Relaxed structures: amorphous Ge12Si8Te80

A learned potential made each cell by melting and quenching, and DFT then relaxed it at 0 K.

A cell of the glass, with its volume free (Ge12Si8Te80), relaxed in r2SCAN+rVV10:
100
Lattice="15.3214 0 0 0 15.3214 0 0 0 15.3214" pbc="T T T"
Te 2.214 2.172 0.138
Te 13.49 11.044 0.226
Te 10.054 2.153 0.449
Te 12.518 13.583 0.646
Te 6.836 4.717 0.758
Te 8.708 11.694 1.024
Te 4.086 7.98 1.058
Ge 4.235 14.887 1.677
Te 2.725 5.669 1.836
Te 4.438 2.131 1.911
Te 14.238 4.317 1.973
Te 13.666 1.617 2.09
Si 8.673 3.508 2.075
Te 13.656 7.849 2.211
Si 10.701 12.676 2.166
Ge 0.95 1.37 2.273
Te 1.747 14.153 2.447
Si 7.828 15.242 2.419
Si 13.572 10.307 2.65
Te 6.003 13.607 3.092
Te 10.383 4.894 3.318
Te 4.142 9.34 3.445
Te 10.033 14.717 3.513
Te 8.211 8.462 3.589
Te 5.158 5.221 3.732
Te 7.471 2.054 3.777
Te 0.479 10.713 3.759
Te 11.58 11.099 3.961
Te 1.752 2.776 4.402
Si 14.968 4.246 4.411
Ge 5.91 7.688 4.463
Te 13.533 14.368 4.9
Te 0.298 6.591 5.138
Te 11.969 7.644 5.311
Te 7.99 12.171 5.497
Ge 0.047 12.586 5.533
Te 2.337 13.952 5.635
Te 8.956 4.872 5.728
Ge 9.402 7.452 5.682
Te 13.196 3.173 5.918
Ge 15.075 1.048 6.156
Te 5.478 11.075 6.283
Te 4.124 4.976 6.382
Te 6.405 15.149 7.002
Te 5.606 7.332 7.078
Te 9.723 11.065 7.416
Ge 12.538 13.607 7.45
Si 14.865 6.419 7.563
Te 14.427 11.657 7.726
Te 10.223 1.163 7.899
Te 8.416 8.583 7.865
Te 2.751 10.438 7.92
Ge 5.365 12.988 8.048
Te 15.159 3.903 8.124
Te 12.681 7.597 8.09
Te 2.852 1.811 8.291
Te 6.833 3.402 8.396
Te 2.691 13.161 8.373
Si 5.259 1.391 8.598
Te 14.181 0.114 8.721
Te 1.227 7.463 9.145
Te 2.368 4.818 9.471
Ge 12.171 1.491 9.619
Si 8.715 2.192 9.612
Te 8.862 13.161 9.566
Te 12.38 4.054 9.984
Te 6.511 11.943 10.235
Te 4.697 8.227 10.445
Te 10.484 10.084 10.917
Te 5.254 0.583 10.975
Te 13.893 7.522 11.064
Te 9.866 3.758 11.248
Te 8.021 0.269 11.267
Te 5.761 4.168 11.513
Te 3.321 11.786 11.55
Te 1.121 1.62 11.567
Te 14.593 10.234 11.606
Te 12.417 13.273 11.58
Te 6.705 6.784 11.662
Te 15.228 13.386 11.73
Te 11.451 0.513 11.966
Te 11.169 7.632 11.985
Ge 1.867 4.096 12.088
Te 2.857 7.658 12.654
Ge 1.701 10.027 12.685
Te 7.918 10.015 12.707
Te 15.082 4.954 13.417
Te 4.014 4.322 13.649
Te 9.985 11.502 13.794
Te 14.873 1.438 13.897
Ge 4.116 11.967 14.044
Te 0.481 14.077 14.33
Te 4.657 14.482 14.443
Te 8.593 6.375 14.64
Te 5.921 10.272 14.791
Te 0.941 6.839 15.021
Te 11.138 5.365 15.11
Te 12.119 7.996 15.072
Te 1.835 11.183 15.095
Te 7.977 0.363 15.244

A cell of the glass, with its volume free (Ge12Si8Te80), relaxed in r2SCAN+rVV10:
100
Lattice="15.219 0 0 0 15.219 0 0 0 15.219" pbc="T T T"
Si 9.87 13.334 0.062
Te 12.71 8.302 0.455
Te 8.347 7.194 0.645
Te 10.136 10.917 0.712
Te 4.018 11.207 0.681
Ge 1.203 0.333 0.806
Te 3.157 7.634 0.759
Te 0.13 13.129 0.799
Te 5.227 4.013 1.037
Te 2.655 4.94 1.016
Te 12.721 1.656 1.092
Te 9.067 2.961 1.126
Te 14.556 6.593 1.631
Te 5.713 14.678 2.235
Te 9.935 14.689 2.162
Te 9.481 5.301 2.445
Te 7.773 10.977 2.701
Te 12.517 10.869 2.82
Si 4.378 12.61 2.779
Te 2.111 1.07 3.14
Ge 7.887 13.542 3.236
Te 1.647 10.186 3.299
Si 13.489 1.615 3.496
Ge 5.531 4.751 3.53
Te 11.053 8.607 3.507
Te 13.106 5.306 3.646
Te 5.927 7.356 3.601
Te 0.135 3.319 3.686
Te 2.027 13.018 3.814
Te 7.477 3.139 4.286
Te 5.466 11.176 4.479
Te 11.257 2.054 4.629
Te 14.132 14.638 4.559
Te 14.565 10.198 4.801
Te 3.617 4.022 5.197
Te 5.611 1.267 5.334
Te 2.34 6.482 5.412
Te 8.188 14.138 5.802
Te 13.966 7.215 5.947
Ge 4.655 7.509 5.932
Te 10.658 12.936 6.029
Ge 12.017 15.167 5.996
Te 10.019 5.807 6.344
Te 10.958 9.103 6.25
Te 8.184 9.447 6.557
Te 3.288 13.321 6.735
Te 13.229 4.678 7.023
Te 1.557 0.322 7.385
Te 0.551 3.591 7.545
Te 2.019 10.768 7.517
Te 14.244 12.385 7.478
Te 8.928 3.569 7.559
Te 6.007 5.947 7.55
Si 8.22 7.151 7.574
Te 4.438 9.38 7.785
Te 5.999 1.098 8.058
Te 12.428 0.992 8.346
Te 15.066 8.402 8.386
Te 4.263 3.037 9.019
Te 7.823 12.084 9.008
Ge 13.362 13.998 9.326
Te 11.309 10.236 9.492
Ge 14.002 10.566 9.555
Te 13.115 6.344 9.835
Ge 9.348 4.646 9.92
Te 2.771 6.236 9.936
Te 3.621 13.22 9.92
Si 1.88 15.193 9.903
Te 8.913 7.216 9.995
Te 9.215 14.216 10.05
Te 0.217 2.941 10.216
Ge 11.401 12.751 10.275
Si 3.455 1.491 10.863
Te 11.687 4.081 10.911
Te 6.395 10.952 11.049
Te 7.52 3.429 11.314
Te 15.033 14.597 11.269
Te 5.283 14.965 11.443
Si 1.621 4.675 11.47
Te 2.749 8.661 11.497
Ge 13.935 7.882 11.888
Ge 9.412 1.662 12.379
Te 5.697 6.601 12.544
Te 1.714 11.498 12.574
Te 11.849 11.788 12.635
Te 3.009 3.022 12.865
Te 8.351 10.169 12.924
Te 0.163 5.832 13.243
Te 11.747 7.34 13.272
Te 8.053 5.342 13.573
Ge 1.665 7.971 13.818
Te 7.76 13.329 13.876
Te 7.377 0.895 14.018
Te 10.617 3.53 14.023
Te 6.191 8.776 14.114
Te 11.929 14.163 14.062
Te 15.133 9.961 14.193
Te 3.225 14.995 14.469
Si 2.3 12.672 14.769
Te 15.024 2.202 14.887

A cell of the glass, with its volume free (Ge12Si8Te80), relaxed in r2SCAN+rVV10:
100
Lattice="15.1279 0 0 0 15.1279 0 0 0 15.1279" pbc="T T T"
Te 12.04 3.833 0.414
Te 3.541 9.961 0.43
Te 10.749 1.287 0.591
Te 7.924 14.48 0.687
Te 0.917 8.856 0.944
Si 11.927 9.124 0.917
Te 6.55 7.025 1.234
Te 4.498 3.513 1.34
Te 1.545 13.201 1.337
Te 8.473 3.731 1.627
Ge 8.259 9.191 1.566
Te 13.387 7.297 1.932
Si 4.415 8.118 1.92
Te 0.381 2.478 1.966
Te 2.596 6.293 2.053
Te 5.863 12.691 2.236
Te 11.411 10.946 2.59
Si 6.363 3.341 3.035
Ge 3.193 11.911 3.005
Te 14.457 0.129 3.135
Ge 3.764 0.639 3.476
Te 8.914 8.023 3.933
Te 1.056 10.534 3.92
Te 6.435 1.058 4.021
Te 10.032 4.258 4.121
Te 13.749 3.924 4.223
Te 7.439 11.719 4.239
Te 4.873 8.958 4.272
Te 10.54 1.206 4.476
Si 10.951 9.355 4.509
Te 11.557 13.671 4.6
Si 13.062 1.549 4.698
Te 6.065 5.191 4.74
Te 1.463 6.321 4.792
Te 13.103 7.924 4.794
Te 2.537 2.577 4.91
Ge 2.465 8.692 5.186
Te 3.383 13.649 5.232
Si 8.214 4.505 5.876
Ge 0.936 14.178 6.338
Te 7.633 13.473 6.433
Te 14.978 11.717 6.522
Te 12.251 4.693 6.689
Ge 10.202 12.955 6.669
Te 10.708 10.367 6.855
Te 13.797 0.86 7.031
Te 9.202 6.469 7.177
Te 7.981 2.455 7.339
Ge 3.41 2.646 7.353
Te 6.928 8.114 7.398
Te 4.72 10.856 7.502
Te 0.526 6.526 7.717
Te 11.401 2.306 7.845
Te 2.831 8.597 7.774
Te 13.752 8.569 7.79
Te 5.033 0.637 7.998
Te 4.688 4.853 8.035
Te 1.169 2.665 8.798
Te 13.453 12.088 8.905
Te 2.124 14.224 8.907
Te 10.849 13.938 9.065
Te 11.718 7.459 9.408
Ge 3.366 11.879 9.443
Ge 7.069 3.689 9.776
Si 7.382 8.523 9.836
Te 8.276 14.884 9.861
Te 8.485 10.823 10.063
Ge 15.108 13.525 10.324
Te 1.538 10.233 10.392
Te 5.165 1.796 10.533
Te 3.451 5.867 10.47
Te 8.737 6.569 10.763
Te 11.603 3.379 10.911
Te 14.095 0.7 11.014
Ge 1.705 3.968 10.972
Te 5.215 8.902 11.09
Te 4.899 12.976 11.26
Te 9.037 2.06 11.357
Te 14.494 4.944 11.598
Si 6.458 11.042 11.573
Te 12.659 8.228 11.839
Te 11.407 10.686 12.33
Te 0.877 12.103 12.345
Te 12.12 14.39 12.339
Te 5.775 4.422 12.692
Te 1.99 0.085 13
Te 10.72 4.697 13.223
Te 7.419 6.639 13.248
Te 2.419 2.934 13.392
Te 2.992 6.227 13.565
Te 6.457 0.553 13.689
Te 0.541 7.46 13.673
Te 7.064 10.732 14.018
Te 9.21 12.421 14.293
Te 14.719 3.366 14.361
Te 13.288 10.551 14.398
Ge 6.584 3.019 14.8
Te 12.715 14.645 15.015
Te 10.009 7.883 15.062
Te 3.676 14.448 15.066

A cell of the glass, with its volume free (Ge12Si8Te80), relaxed in r2SCAN+rVV10:
100
Lattice="15.2735 0 0 0 15.2735 0 0 0 15.2735" pbc="T T T"
Te 2.083 13.108 0.093
Te 0.736 3.227 0.304
Ge 4.945 13.139 0.324
Te 10.301 9.475 0.367
Te 8.604 13.179 0.392
Te 3.854 1.763 0.76
Te 4.906 10.415 0.981
Te 0.494 9.048 1.349
Ge 2.327 10.9 1.501
Te 14.796 0.225 1.56
Te 11.009 6.894 1.55
Te 12.448 11.65 1.836
Te 5.464 4.828 1.869
Te 6.849 7.28 1.923
Te 6.339 0.919 2.02
Te 12.23 4.039 2.218
Ge 9.95 2.502 2.508
Te 8.578 10.105 2.458
Te 1.193 4.561 2.933
Te 11.278 0.166 3.001
Te 14.532 13.094 3.026
Te 4.851 13.724 2.977
Te 8.742 14.354 3.245
Te 2.015 0.561 3.86
Te 2.631 11.819 3.9
Te 0.411 8.374 3.994
Si 7.729 6.778 4.222
Te 3.898 5.553 4.318
Te 9.647 8.454 4.454
Te 4.341 9.401 4.715
Ge 0.971 2.753 4.813
Te 8.563 4.521 4.767
Te 11.412 12.353 4.902
Te 13.882 1.74 5.196
Te 14.885 10.583 5.541
Te 8.638 12.023 5.619
Te 5.053 3.302 5.778
Te 11.915 5.726 5.947
Te 5.889 7.28 5.955
Te 5.465 11.556 6.032
Te 2.876 14.535 6.339
Te 14.606 6.189 6.435
Te 12.289 10.128 6.38
Te 10.188 1.842 6.568
Ge 2.587 3.079 6.674
Ge 12.43 3.288 6.746
Te 8.679 9.731 7.272
Te 1.88 9.595 7.738
Te 8.37 5.676 7.806
Te 14.944 13.204 8.035
Te 2.356 5.178 8.139
Te 2.073 1.11 8.231
Te 11.643 14.95 8.286
Ge 8.714 3.168 8.368
Te 6.317 2.021 8.465
Si 5.252 11.042 8.523
Si 15.137 5.229 8.698
Te 7.416 14.742 8.941
Te 13.559 3.322 9.196
Te 4.144 8.933 9.244
Ge 1.493 11.737 9.21
Te 3.812 13.075 9.214
Te 13.581 9.369 9.529
Te 7.575 11.109 9.527
Ge 9.735 0.218 10.022
Te 13.03 13.228 10.191
Te 7.734 6.517 10.444
Te 11.391 10.768 10.415
Te 11.597 6.025 10.5
Te 9.715 2.727 10.714
Te 0.418 6.42 10.848
Te 4.554 5.549 11.229
Si 13.486 7.537 11.291
Te 9.907 8.098 11.314
Te 0.611 11.183 11.652
Te 3.348 3.238 12.104
Ge 14.968 15.172 12.128
Te 10.589 14.255 12.207
Te 2.39 15.143 12.252
Te 4.924 11.741 12.362
Te 15.058 2.552 12.701
Ge 2.489 12.618 12.804
Te 8.446 12.619 12.752
Te 6.486 0.345 13.015
Te 6.625 8.317 13.373
Te 2.374 8.576 13.415
Te 12.351 2.35 13.529
Si 5.198 6.219 13.58
Te 13.368 8.316 13.635
Si 4.571 9.723 13.802
Ge 5.124 2.421 13.862
Te 10.507 5.758 14.341
Te 6.821 4.417 14.39
Te 13.788 11.711 14.541
Te 13.49 14.481 14.506
Te 14.675 5.734 14.694
Si 12.512 4.415 15.002
Te 9.441 2.118 15.083
Si 7.749 0.262 15.211
Te 3.347 6.629 15.248

A cell of the glass, with its volume free (Ge12Si8Te80), relaxed in r2SCAN+rVV10:
100
Lattice="15.2254 0 0 0 15.2254 0 0 0 15.2254" pbc="T T T"
Te 9.522 13.337 0.564
Te 10.359 8.6 0.734
Te 5.626 13.032 0.76
Te 1.006 5.247 0.981
Te 0.065 1.195 1.122
Ge 13.242 8.355 1.336
Te 6.282 2.189 1.489
Te 4.543 9.012 1.621
Te 7.341 9.179 1.834
Si 3.803 2.6 1.899
Te 1.539 12.124 1.965
Te 11.23 1.876 2.078
Ge 4.092 11.522 2.239
Te 12.984 15.004 2.223
Te 12.794 5.679 2.531
Te 3.048 0.484 3.035
Te 9.935 5.851 2.984
Te 0.515 8.282 3.062
Ge 6.537 13.655 3.128
Te 3.4 4.679 3.362
Te 6.846 5.622 3.394
Te 13.102 11.505 3.37
Te 9.101 13.394 3.449
Si 0.281 10.744 3.681
Te 5.606 0.673 4.211
Te 0.982 3.705 4.212
Te 8.05 9.54 4.546
Te 5.072 12.096 4.606
Ge 14.042 6.804 4.651
Te 12.605 3.032 4.764
Te 0.016 14.774 4.753
Te 8.716 2.32 4.955
Ge 6.57 7.474 5.187
Ge 10.319 4.442 5.29
Te 4.346 8.933 5.338
Te 12.171 8.476 5.577
Te 6.5 3.717 5.832
Te 1.214 10.807 6.028
Te 12.191 12.034 6.058
Te 11.414 0.887 6.182
Te 2.351 7.248 6.348
Te 1.906 13.559 6.35
Te 8.092 14.168 6.309
Ge 13.348 14.357 6.462
Te 1.531 3.135 6.966
Te 14.488 5.785 7.423
Te 3.98 5.208 7.5
Te 3.326 1.119 7.716
Si 12.278 7.12 7.668
Te 6.389 6.778 7.78
Te 7.832 9.951 7.911
Te 10.067 5.868 8.106
Ge 5.174 9.339 8.063
Ge 7.349 12.53 8.13
Te 5.662 2.47 8.37
Te 4.727 12.573 8.458
Te 14.391 14.537 8.852
Te 11.05 12.172 9.015
Te 14.785 10.852 9.169
Te 10.517 1.516 9.293
Te 1.663 8.933 9.727
Te 14.302 2.696 9.789
Te 12.359 8.453 9.808
Ge 11.917 14.494 9.776
Te 14.983 5.339 10.185
Te 8.519 13.187 10.419
Si 10.586 6.8 10.481
Te 4.023 7.067 10.832
Te 7.226 4.812 10.98
Si 5.029 12.108 10.952
Te 6.46 10.036 11.201
Te 3.179 1.195 11.362
Te 3.197 4.166 11.434
Te 9.122 1.375 11.733
Te 11.452 4.71 11.692
Te 6.203 14.129 11.818
Si 1.48 10.035 12.011
Te 14.444 11.202 12.004
Te 2.744 12.241 12.029
Te 15.157 1.261 12.094
Te 9.275 7.976 12.32
Te 11.853 13.959 12.312
Si 9.147 3.841 12.378
Si 5.393 4.315 12.707
Te 12.568 1.205 13.265
Ge 4.13 7.828 13.309
Te 6.153 2.16 13.81
Te 13.543 7.414 13.869
Te 5.62 9.913 13.859
Te 11.5 10.159 13.932
Te 3.481 0.321 14.011
Ge 10.767 6.52 14.019
Te 1.687 8.506 14.041
Te 14.432 4.791 14.063
Te 0.766 14.537 14.421
Te 5.256 5.896 14.66
Te 9.13 4.469 14.837
Te 2.392 3.01 15.021
Te 9.583 0.783 15.208
Te 13.905 10.916 15.195

A cell of the glass, with its volume free (Ge12Si8Te80), relaxed in r2SCAN+rVV10:
100
Lattice="15.1824 0 0 0 15.1824 0 0 0 15.1824" pbc="T T T"
Te 13.252 6.603 0.42
Te 2.83 4.316 0.63
Te 7.612 5.768 0.626
Te 14.924 15.123 0.812
Te 4.48 8.788 0.939
Te 0.006 10.538 1.158
Si 9.134 0.23 1.338
Te 11.069 3.993 1.627
Si 11.809 8.295 1.602
Ge 10.998 11.796 1.691
Ge 2.525 13.503 1.695
Te 7.019 3.393 2.018
Te 0.425 4.036 2.018
Te 8.087 8.854 1.964
Te 11.17 1.271 2.538
Ge 0.835 1.553 2.591
Te 3.356 6.879 2.692
Te 7.117 15.053 2.773
Te 3.418 0.961 2.891
Te 4.583 12.081 2.891
Ge 14.183 14.054 3.129
Te 13.095 9.751 3.208
Te 10.24 7.286 3.412
Te 8.913 11.27 3.419
Te 0.962 12.44 3.664
Te 11.671 13.596 3.749
Te 6.388 8.227 4.279
Te 1.442 8.271 4.32
Te 14.521 1.014 4.64
Te 12.941 6.474 4.561
Te 7.022 5.121 4.772
Ge 8.602 14.103 4.788
Ge 10.416 9.589 5.088
Te 2.988 4.602 5.233
Si 4.478 13.005 5.221
Te 11.984 4.021 5.529
Te 3.103 15.161 5.582
Te 6.768 2.32 5.719
Te 9.269 1.288 6.092
Si 2.338 6.884 6.232
Te 8.147 8.701 6.422
Te 6.652 13.262 6.44
Si 5.148 5.196 6.492
Te 0.125 9.804 6.869
Te 3.344 11.388 6.871
Te 14.149 12.847 7.141
Te 0.949 2.712 7.174
Te 4.585 7.564 7.26
Te 11.03 12.39 7.322
Te 11.68 6.975 7.386
Ge 13.4 4.635 7.765
Te 1.813 13.53 7.923
Te 12.986 0.119 8.137
Te 0.743 6.862 8.195
Te 12.905 9.39 8.208
Si 5.914 4.028 8.393
Te 8.418 4.213 8.466
Te 8.576 10.884 8.81
Te 4.957 1.725 8.869
Te 1.93 4.456 9.109
Te 0.205 0.939 9.223
Te 11.918 3.068 9.424
Te 9.134 15.142 9.392
Ge 10.83 13.163 9.836
Te 10.861 7.449 10.119
Te 8.206 6.428 10.214
Te 6.564 9.38 10.22
Te 4.929 13.488 10.171
Te 5.085 5.551 10.353
Te 0.884 11.6 10.625
Te 2.903 9.811 10.843
Te 13.829 6.443 11.139
Te 13.09 13.733 11.109
Te 9.895 11.243 11.315
Si 4.807 1.822 11.405
Ge 5.089 11.267 11.477
Ge 12.52 4.245 11.681
Te 8.372 0.04 12.048
Te 2.36 1.856 12.009
Si 5.85 14.97 12.001
Te 6.112 3.813 12.272
Te 13.322 9.599 12.381
Te 0.92 5.364 12.468
Te 7.83 8.767 12.574
Te 10.221 4.922 12.751
Te 1.342 13.185 12.902
Te 12.464 12.103 13.296
Te 13.952 2.878 13.388
Te 11.807 1.092 13.526
Te 1.594 7.709 13.748
Te 6.324 11.585 13.8
Te 5.195 14.127 14.288
Ge 10.455 3.067 14.511
Te 5.225 6.616 14.572
Ge 14.497 8.681 14.576
Te 2.26 11.269 14.63
Te 3.022 1.693 14.738
Te 8.013 1.951 14.912
Te 10.328 9.377 15.059
Te 9.637 13.449 15.088
